Relaxed structures: RbRuCl6

In RbRuCl6, one Cl atom in 24 was replaced by S or Br. All runs used one cell of 32 atoms, in which the atoms and the lattice relaxed.

RbRuCl6 (R-3m), spin-polarized, relaxed in HSE06:
{"group": "R-3m", "cell": {"a": 9.982, "c": 8.503}, "sites": [["Cl", "18h", 0.108, 0.2159, 0.6565], ["Rb", "3a", 0, 0, 0], ["Ru", "3b", 0, 0, 0.5]]}

RbRuCl6 (R-3m), spin-polarized, relaxed in PBEsol:
{"group": "R-3m", "cell": {"a": 9.372, "c": 8.359}, "sites": [["Cl", "18h", 0.1033, 0.5517, 0.3255], ["Rb", "3a", 0, 0, 0], ["Ru", "3b", 0, 0, 0.5]]}

RbRuCl6 (R-3m), spin-polarized, relaxed in r2SCAN0:
{"group": "R-3m", "cell": {"a": 9.607, "c": 8.426}, "sites": [["Cl", "18h", 0.1094, 0.5547, 0.3244], ["Rb", "3a", 0, 0, 0], ["Ru", "3b", 0, 0, 0.5]]}

Br substituting for Cl in RbRuCl6 (R-3m), 1 in 24, spin-polarized, relaxed in HSE06:
32
Lattice="10.0649 -0.0566 0.0127 -4.9834 -8.6316 0 5.0326 -2.9056 -11.3366" pbc="T T T"
Cl 8.499 -4.907 -11.292
Cl 10.121 -7.706 -11.212
Cl 11.734 -4.912 -11.212
Ru 10.089 -5.825 -9.908
Cl 8.443 -6.743 -8.608
Cl 10.061 -3.94 -8.608
Rb 4.833 -8.545 -8.466
Cl 1.61 -6.684 -8.532
Cl 8.552 -10.692 -8.424
Cl 1.718 -10.631 -8.4
Cl 5.082 -4.804 -8.4
Ru 5.059 -2.921 -7.08
Cl 0.068 -9.683 -5.761
Cl 3.436 -3.849 -5.761
Rb 9.964 -5.753 -5.66
Cl 6.672 -3.852 -5.732
Cl 6.636 -7.721 -5.607
Cl 10.005 -1.887 -5.607
Cl 3.402 -7.719 -5.477
Ru 5.069 -8.681 -4.234
Cl 1.654 -0.955 -3.002
Cl 5.118 -6.844 -2.863
Cl 8.486 -1.01 -2.863
Cl -0.013 -7.615 -2.779
Cl 1.605 -4.813 -2.779
Rb 5.118 -2.955 -2.826
Cl 8.432 -4.868 -2.74
Ru 0.008 -5.759 -1.436
Cl -1.614 -6.691 -0.098
Cl 0.004 -3.888 -0.098
Br 1.727 -6.751 -0.043
Rb 0.221 -0.127 -0.005

Br substituting for Cl in RbRuCl6 (R-3m), 1 in 24, spin-polarized, relaxed in PBEsol:
32
Lattice="9.429 -0.057 0.0051 -4.6651 -8.0803 0 4.7249 -2.7279 -11.1613" pbc="T T T"
Rb 4.863 -2.808 -11.157
Cl 9.482 -7.341 -11.073
Cl 7.866 -4.542 -11.139
Cl 11.099 -4.541 -11.073
Ru 9.458 -5.461 -9.766
Cl 7.814 -6.382 -8.463
Cl 9.434 -3.576 -8.463
Cl 1.621 -6.323 -8.402
Cl 1.692 -9.883 -8.291
Cl 7.887 -9.94 -8.304
Rb 4.677 -8.087 -8.331
Cl 4.74 -4.604 -8.291
Ru 4.728 -2.73 -6.968
Cl 0.055 -8.938 -5.65
Cl 3.103 -3.659 -5.65
Rb 9.408 -5.432 -5.588
Cl 6.338 -3.659 -5.628
Cl 3.108 -7.181 -5.455
Cl 6.343 -7.183 -5.518
Cl 9.392 -1.902 -5.518
Ru 4.748 -8.128 -4.168
Cl 1.629 -0.94 -2.893
Cl 0.003 -7.261 -2.762
Cl 4.771 -6.277 -2.818
Cl 1.624 -4.453 -2.762
Rb 4.747 -2.74 -2.792
Cl 7.822 -0.993 -2.818
Cl 7.822 -4.516 -2.723
Ru 0.027 -5.403 -1.418
Br 1.762 -6.404 -0.051
Cl -1.582 -6.335 -0.073
Cl 0.03 -3.543 -0.073

Br substituting for Cl in RbRuCl6 (R-3m), 1 in 24, spin-polarized, relaxed in r2SCAN:
32
Lattice="9.5951 -0.034 0.0199 -4.7681 -8.2586 0 4.7838 -2.7619 -11.2946" pbc="T T T"
Rb 4.927 -2.844 -11.291
Cl 9.64 -7.438 -11.181
Cl 8.005 -4.622 -11.248
Cl 11.261 -4.63 -11.181
Ru 9.609 -5.548 -9.864
Cl 7.953 -6.474 -8.553
Cl 9.583 -3.65 -8.553
Cl 1.612 -6.436 -8.497
Cl 1.664 -10.093 -8.38
Cl 8.006 -10.128 -8.386
Rb 4.718 -8.23 -8.429
Cl 4.804 -4.653 -8.38
Ru 4.79 -2.765 -7.049
Cl 0.012 -9.141 -5.722
Cl 3.154 -3.698 -5.722
Cl 6.41 -3.701 -5.697
Cl 6.409 -7.328 -5.57
Rb 9.54 -5.508 -5.638
Cl 9.551 -1.886 -5.57
Cl 3.154 -7.327 -5.504
Ru 4.805 -8.28 -4.209
Cl 1.634 -0.943 -2.938
Cl -0.018 -7.377 -2.79
Cl 4.828 -6.418 -2.849
Cl 1.611 -4.554 -2.79
Rb 4.82 -2.783 -2.815
Cl 7.973 -0.972 -2.849
Cl 7.949 -4.589 -2.735
Ru 0.003 -5.508 -1.437
Cl -1.614 -6.45 -0.081
Br 1.746 -6.514 -0.053
Cl 0.011 -3.636 -0.081

Br substituting for Cl in RbRuCl6 (R-3m), 1 in 24, spin-polarized, relaxed in r2SCAN0:
32
Lattice="9.6622 -0.0292 0.023 -4.8058 -8.324 0 4.8124 -2.7785 -11.2425" pbc="T T T"
Cl 8.072 -4.66 -11.18
Rb 4.948 -2.857 -11.241
Cl 9.694 -7.452 -11.129
Cl 11.301 -4.669 -11.129
Ru 9.669 -5.582 -9.817
Cl 1.598 -6.472 -8.471
Cl 8.034 -6.504 -8.509
Cl 9.65 -3.705 -8.509
Rb 4.725 -8.277 -8.392
Cl 1.648 -10.186 -8.34
Cl 8.085 -10.217 -8.337
Cl 4.84 -4.658 -8.34
Ru 4.827 -2.787 -7.016
Cl 0.014 -9.245 -5.696
Cl 3.208 -3.714 -5.696
Cl 6.436 -3.716 -5.678
Rb 9.604 -5.545 -5.607
Cl 3.198 -7.396 -5.475
Cl 6.427 -7.398 -5.54
Cl 9.62 -1.867 -5.54
Ru 4.837 -8.342 -4.189
Cl 1.622 -0.936 -2.929
Cl -0.021 -7.402 -2.765
Cl 4.86 -6.495 -2.839
Cl 1.594 -4.604 -2.765
Rb 4.862 -2.807 -2.799
Cl 8.055 -0.961 -2.839
Cl 8.023 -4.632 -2.726
Ru -0.008 -5.545 -1.428
Cl -1.617 -6.477 -0.088
Cl -0.005 -3.685 -0.088
Br 1.713 -6.538 -0.04
